Relaxed crystal structures

Zr5Si3N (P63/mcm), relaxed in r2SCAN:
{"group": "P6_3/mcm", "cell": {"a": 7.92, "c": 5.613}, "sites": [["Zr", "4d", "1/3", "2/3", 0], ["Zr", "6g", 0.2335, 0, 0.25], ["N", "2b", 0, 0, 0], ["Si", "6g", 0.5945, 0, 0.25]]}

Zr3Mo2Si3B (P63/mcm), relaxed in r2SCAN:
{"group": "P6_3/mcm", "cell": {"a": 7.815, "c": 5.281}, "sites": [["Mo", "4d", "1/3", "2/3", 0], ["Zr", "6g", 0.2504, 0, 0.25], ["B", "2b", 0, 0, 0], ["Si", "6g", 0.5963, 0, 0.25]]}

Zr3Nb2Si3N (P63/mcm), relaxed in r2SCAN:
{"group": "P6_3/mcm", "cell": {"a": 7.792, "c": 5.419}, "sites": [["Nb", "4d", "1/3", "2/3", 0], ["Zr", "6g", 0.2361, 0, 0.25], ["N", "2b", 0, 0, 0], ["Si", "6g", 0.5903, 0, 0.25]]}

Zr3Nb2Si3C (Ama2), relaxed in r2SCAN:
{"group": "Ama2", "cell": {"a": 5.484, "b": 7.779, "c": 13.59}, "sites": [["C", "4a", 0, 0, 0], ["Nb", "4a", 0, 0, 0.3328], ["Zr", "4a", 0, 0, 0.6667], ["Nb", "4b", 0.25, 0.2245, 0], ["Zr", "4b", 0.25, 0.8765, 0.1186], ["Zr", "4b", 0.25, 0.875, 0.8813], ["Si", "4b", 0.25, 0.5803, -0.0037], ["Si", "4b", 0.25, 0.7061, 0.3018], ["Si", "4b", 0.25, 0.6965, 0.7016]]}

Zr3Nb2Si3C (Pc), relaxed in r2SCAN:
{"group": "Pc", "cell": {"a": 6.651, "b": 6.891, "c": 6.807, "beta": 108.42}, "sites": [["Zr", "2a", 0, 0.7471, 0], ["Nb", "2a", 0.2573, 0.9477, 0.7398], ["Nb", "2a", 0.7116, 0.5975, 0.2425], ["Zr", "2a", 0.3038, 0.5909, 0.4164], ["Zr", "2a", 0.6759, 0.9348, 0.5671], ["Si", "2a", 0.9881, 0.1229, 0.8769], ["Si", "2a", -0.0026, 0.3732, 0.1227], ["C", "2a", 0.4455, 0.8026, 0.2221], ["Si", "2a", 0.5619, 0.711, 0.848]]}
